Relaxed structures from a DFT study of perovskite SrHfO3 with 1 Mg for Hf and 2 La for Sr in 8 formula units; lowest arrangement found, stress-free

They can include metastable forms, forms that only their symmetry keeps from distorting, and reference structures, such as a clean host or a free molecule. Many lattices were held, and may come from another functional. Learned potentials proposed many of the starting structures, and made any amorphous part.

A crystal, started in the perovskite structure (7 Hf, 2 La, 1 Mg, 24 O and 6 Sr atoms), loosely relaxed in PBEsol with the lattice free:
40
Lattice="8.1309 -0.0431 0.0029 -0.0431 8.1213 -0.0047 0.0029 -0.0047 8.098" pbc="T T T"
O 5.798 1.817 0.028
O 2.194 2.483 0.009
O 6.309 6.387 0.01
O 2.256 8.093 1.629
O -0.005 1.768 1.668
O 6.467 4.021 1.721
O 4.025 5.717 1.698
Hf 2.021 1.99 2.024
Hf 6.07 1.971 2.023
Hf 1.993 6.07 2.021
Hf 6.046 6.052 2.022
O 4.044 2.292 2.325
O 1.641 4.03 2.415
O 8.087 6.292 2.431
O 5.765 8.068 2.363
O 1.777 1.628 4.043
O 6.495 2.283 4.025
O 5.863 5.588 4.045
O 2.406 6.304 4.049
Sr 7.898 0.101 4.137
Sr 4.014 0.177 4.131
Sr 3.902 4.08 4.091
La 7.932 4.107 4.097
O 1.651 4.043 5.712
O -0.03 6.319 5.69
O 4.028 2.278 5.811
O 5.799 8.05 5.765
Hf 2.039 1.992 6.07
Mg 6.082 1.979 6.071
Hf 1.996 6.072 6.072
Hf 6.046 6.071 6.072
O 0.021 1.821 6.425
O 6.469 4.048 6.371
O 4.02 5.743 6.386
O 2.24 8.084 6.434
La -0.017 3.775 8.007
Sr 4.271 3.845 8.008
Sr 4.198 8.031 8.025
Sr 0.048 8.064 8.04
O 1.515 5.736 8.093

A crystal, started in the perovskite structure (7 Hf, 2 La, 1 Mg, 24 O and 6 Sr atoms), loosely relaxed in PBEsol with the lattice free:
40
Lattice="8.1287 -0.0069 -0.0477 -0.0069 8.1096 0.0061 -0.0477 0.0061 8.113" pbc="T T T"
O 6.478 1.818 0.034
O 1.69 2.411 0.033
O 1.68 5.687 0.019
O 6.485 6.338 0.01
Sr 3.941 4.025 0.085
La 7.949 3.998 0.097
O 5.903 4.069 1.608
O 4.056 1.714 1.736
O 4.062 6.418 1.704
O 1.582 0.01 1.809
Hf 6.076 2.02 2.027
Hf 6.075 6.096 2.032
Hf 2.036 2.028 2.061
Hf 2.029 6.096 2.061
O 2.437 4.06 2.292
O 6.333 -0.002 2.403
O 0.006 2.453 2.365
O -0.007 5.65 2.378
Sr 4.193 0.074 3.999
O 5.879 2.433 4.027
Sr 0.097 0.065 4.06
O 2.308 1.711 4.07
O 5.828 5.699 4.054
O 2.327 6.448 4.08
La 7.851 3.958 4.248
Sr 3.981 3.997 4.286
O 1.731 4.078 5.69
O 0.007 1.846 5.779
O -0.018 6.353 5.769
O 5.776 8.104 5.885
Hf 2.02 2.036 6.11
Mg 6.067 2.037 6.093
Hf 2.002 6.104 6.106
Hf 6.057 6.126 6.089
O 6.513 4.098 6.326
O 4.013 2.333 6.378
O 4.032 5.778 6.39
O 2.199 0.008 6.514
Sr 0 0.092 7.918
Sr 4.261 0.114 7.934

A crystal, started in the perovskite structure (7 Hf, 2 La, 1 Mg, 24 O and 6 Sr atoms), relaxed in PBEsol with the lattice free:
40
Lattice="8.1224 -0.0078 -0.0474 -0.0078 8.1093 0.0032 -0.0475 0.0032 8.1217" pbc="T T T"
O 2.315 1.702 -0.007
O 5.889 2.42 -0.005
La 7.867 3.965 -0.015
O 5.848 5.694 -0.03
Sr 3.97 4.019 0.098
O 1.697 4.054 1.558
O 8.098 6.405 1.636
O -0.011 1.739 1.692
O 5.691 -0.005 1.78
Hf 2.01 2.02 2.015
Hf 6.061 2.016 1.999
Hf 2.005 6.091 2.015
Hf 6.062 6.091 1.998
O 6.548 4.063 2.232
O 4.033 2.376 2.292
O 4.041 5.705 2.296
O 2.237 0.004 2.457
Sr 0.031 0.045 3.938
Sr 4.248 0.084 4.006
O 6.424 1.825 3.994
O 1.643 2.395 4.041
O 1.623 5.699 4.048
O 6.418 6.333 4.015
Sr 3.946 4.006 4.218
La 7.888 3.959 4.273
O 5.926 4.086 5.676
O 4.013 6.375 5.739
O 1.599 0 5.84
O 4 1.76 5.775
Hf 2.023 2.022 6.081
Mg 6.043 2.025 6.055
Hf 1.997 6.091 6.083
Hf 6.036 6.114 6.058
O 2.34 4.07 6.317
O -0.004 2.448 6.383
O -0.033 5.703 6.412
O 6.266 8.094 6.376
Sr 4.171 0.097 7.857
Sr 0.049 0.053 7.969
O 2.299 6.433 8.106

A crystal, started in the perovskite structure (7 Hf, 2 La, 1 Mg, 24 O and 6 Sr atoms), relaxed in r2SCAN+rVV10 with the lattice free:
40
Lattice="8.1283 -0.0078 -0.033 -0.0078 8.1202 0.0027 -0.033 0.0027 8.1276" pbc="T T T"
O 2.297 1.712 -0.003
O 5.906 2.388 0
La 7.896 3.968 -0.02
O 5.847 5.733 -0.021
Sr 3.987 4.019 0.081
O 1.704 4.059 1.583
O -0.006 1.745 1.72
O 8.109 6.405 1.659
O 5.706 8.115 1.805
Hf 2.019 2.019 2.021
Hf 6.069 2.017 2.009
Hf 2.014 6.102 2.02
Hf 6.069 6.1 2.007
O 6.538 4.068 2.226
O 4.041 2.371 2.283
O 4.049 5.723 2.304
O 2.247 0.004 2.452
Sr 0.021 0.048 3.962
Sr 4.25 0.086 4.032
O 6.408 1.843 4.01
O 1.672 2.392 4.048
O 6.424 6.318 4.027
O 1.639 5.716 4.055
Sr 3.976 4.009 4.223
La 7.91 3.965 4.267
O 5.953 4.089 5.726
O 1.643 0.001 5.84
O 4.017 1.79 5.805
O 4.027 6.359 5.751
Hf 2.036 2.023 6.088
Mg 6.058 2.027 6.069
Hf 2.01 6.102 6.091
Hf 6.05 6.123 6.071
O 2.311 4.075 6.338
O 0.002 2.415 6.373
O -0.022 5.744 6.417
O 6.272 8.108 6.352
Sr 4.185 0.099 7.886
Sr 0.04 0.058 7.977
O 2.312 6.434 8.116

A crystal, started in the perovskite structure (7 Hf, 2 La, 1 Mg, 24 O and 6 Sr atoms), relaxed in LDA with the lattice free:
40
Lattice="8.053 -0.0094 -0.0482 -0.0094 8.039 0.0037 -0.0482 0.0036 8.0541" pbc="T T T"
O 2.298 1.676 -0.006
O 5.829 2.389 -0.013
La 7.8 3.931 -0.017
O 5.785 5.643 -0.032
Sr 3.932 3.981 0.105
O 1.678 4.018 1.539
O 8.028 6.357 1.611
O -0.012 1.71 1.679
O 5.615 8.031 1.77
Hf 1.994 1.999 2
Hf 6.006 1.996 1.98
Hf 1.99 6.04 2
Hf 6.006 6.036 1.979
O 6.501 4.025 2.203
O 3.998 2.37 2.277
O 4.006 5.637 2.286
O 2.226 0.003 2.458
Sr 0.031 0.046 3.898
Sr 4.224 0.088 3.974
O 6.367 1.805 3.964
O 1.629 2.383 4.009
O 1.601 5.64 4.015
O 6.376 6.272 3.98
La 7.818 3.926 4.234
Sr 3.903 3.97 4.192
O 5.87 4.044 5.634
O 3.97 1.745 5.724
O 3.976 6.323 5.674
O 1.575 0.001 5.785
Hf 2.004 2.002 6.03
Mg 5.991 2.008 6.003
Hf 1.978 6.042 6.033
Hf 5.981 6.061 6.006
O -0.012 2.418 6.331
O 2.314 4.035 6.278
O 6.209 8.03 6.316
O -0.036 5.659 6.368
Sr 4.144 0.102 7.782
Sr 0.051 0.056 7.893
O 2.29 6.39 8.04
